Relaxed structures from a DFT study of the aqueous cleavage of the Ge-Si bond of Ge(SiH3)(OH)2-SiH3 (a cluster model of SiGe) by F⁻; 1 further explicit water

They can include metastable forms and fragments. Learned potentials proposed many of the starting structures.

The reactants' complex (1 F, 1 Ge, 10 H, 3 O and 2 Si atoms, charge -1, singlet), relaxed in B3LYP-D4 in a continuum of water:
17
pbc="F F F"
O -0.319 0.219 -1.704
Ge 0.247 -0.622 -0.185
O -1.235 -1.264 0.637
Si 1.476 -2.538 -0.939
Si 1.309 1.01 1.235
F -2.697 0.738 1.24
O -2.025 2.173 -0.74
H -0.904 0.977 -1.454
H -1.833 -0.498 0.917
H 0.606 -3.376 -1.804
H 2.665 -2.096 -1.71
H 1.921 -3.332 0.234
H 2.559 1.491 0.59
H 1.648 0.393 2.543
H 0.402 2.164 1.458
H -1.515 2.92 -0.395
H -2.304 1.641 0.077

The products' complex (1 F, 1 Ge, 10 H, 3 O and 2 Si atoms, charge -1, singlet), relaxed in B3LYP-D4 in a continuum of water:
17
pbc="F F F"
O -1.966 0.4 0.002
Ge -1.021 0.086 -1.393
O -0.445 1.681 -2.054
Si 0.659 -1.626 -1.374
Si 1.239 1.554 1.844
F -2.148 -0.434 -2.739
O -1.716 -1.486 1.828
H 0.138 2.528 2.039
H 0.148 1.57 -2.815
H 1.53 -1.441 -0.19
H 1.464 -1.535 -2.617
H -0.02 -2.942 -1.307
H 1.537 1.421 0.398
H 0.841 0.234 2.39
H 2.452 2.033 2.555
H -1.798 -0.758 1.133
H -0.894 -1.283 2.298

An intermediate (1 F, 1 Ge, 10 H, 3 O and 2 Si atoms, charge -1, singlet), relaxed in B3LYP-D4 in a continuum of water:
17
pbc="F F F"
O -0.124 0.675 -2.437
Ge -0.687 0.461 -0.7
O -2.411 1.146 -0.978
Si 0.394 1.98 0.8
Si -1.209 -1.8 -0.133
F 1.433 -0.458 -0.575
O 2.475 -1.536 1.52
H 0.785 0.333 -2.453
H -2.395 2.095 -1.175
H 0.793 1.267 2.04
H 1.605 2.552 0.157
H -0.5 3.107 1.187
H -0.653 -2.712 -1.165
H -0.612 -2.139 1.184
H -2.677 -2.032 -0.048
H 2.057 -1.117 0.713
H 1.725 -1.822 2.061

An intermediate (1 F, 1 Ge, 10 H, 3 O and 2 Si atoms, charge -1, singlet), relaxed in B3LYP-D4 in a continuum of water:
17
pbc="F F F"
O -0.9 -0.242 -0.797
Ge 0.53 0.775 -1.104
O 0.842 1.881 0.256
Si 0.531 1.835 -3.246
Si -1.05 -2.408 1.758
F 1.909 -0.387 -1.022
O 0.005 0.714 2.551
H -0.869 -0.747 0.07
H 0.568 1.482 1.126
H -0.613 2.773 -3.284
H 0.391 0.77 -4.264
H 1.82 2.551 -3.387
H 0.039 -3.199 2.471
H -2.167 -2.637 2.769
H -1.457 -3.482 0.758
H -0.318 -0.161 2.201
H 0.738 0.483 3.143
